Relaxed point defects in Sr3Sn2Se5 (C2/m)

Each is one defect in a periodic cell, named by the atoms that it adds and removes. Nearby atoms may have rearranged, and its site needn't be the most stable one. Unless it was free, the lattice is the bulk crystal's, which may come from another functional.

One Se vacancy (Se29Sn12Sr18), relaxed in r2SCAN+rVV10:
59
Lattice="1.9676 6.5362 9.2835 -1.9676 6.5362 -9.2835 -14.4854 13.0724 0.0098" pbc="T T T"
Se -3.992 8.783 -8.415
Se -11.229 15.279 -8.343
Sn -13.107 17.596 -7.588
Sn -5.854 10.975 -7.4
Se -7.863 13.072 -6.494
Se -15.101 19.609 -6.542
Sr -2.623 8.744 -5.582
Sr -9.903 15.257 -5.54
Se -4.639 10.894 -4.703
Se -4.551 6.536 -4.582
Se -11.84 17.433 -4.551
Sr -6.577 8.706 -3.768
Sr -6.59 13.072 -3.684
Sr -13.781 15.221 -3.714
Sr -13.842 19.609 -3.717
Se -1.34 4.291 -2.754
Se -1.34 8.781 -2.754
Se -8.567 10.846 -2.769
Se -8.567 15.299 -2.769
Sn -3.413 6.536 -1.901
Sn -10.522 17.474 -1.87
Sn -3.207 10.817 -1.801
Sn -10.511 13.072 -1.461
Se -5.231 8.656 -0.969
Se -12.496 19.609 -0.99
Se -5.329 13.072 -0.809
Se -12.435 15.176 -0.831
Sr -7.225 10.786 -0.051
Sr -7.225 15.359 -0.051
Sr -0.066 13.072 0.032
Sr -14.436 17.454 0.033
Sr -7.284 19.609 0.033
Sr -14.436 21.763 0.033
Se -2.024 10.825 0.869
Se -9.261 17.402 0.94
Se -2.028 6.536 0.991
Sn -11.139 15.085 1.695
Sn -4.15 13.072 1.79
Sn -3.886 8.633 1.883
Sn -11.193 19.609 1.947
Se -5.988 10.979 2.735
Se -5.988 15.166 2.735
Se -13.13 17.45 2.804
Se -13.13 21.767 2.804
Sr -0.655 10.865 3.701
Sr -7.935 17.424 3.743
Sr -0.653 6.536 3.762
Sr -7.989 13.072 3.784
Se -9.925 19.609 4.511
Se -2.671 8.715 4.58
Se -9.872 15.248 4.732
Sr -4.609 10.902 5.516
Sr -11.813 17.46 5.57
Se -6.651 13.072 6.519
Se 0.633 6.536 6.563
Sn -8.554 15.207 7.413
Sn -1.239 8.792 7.483
Se -3.263 10.953 8.314
Se -10.467 17.505 8.453
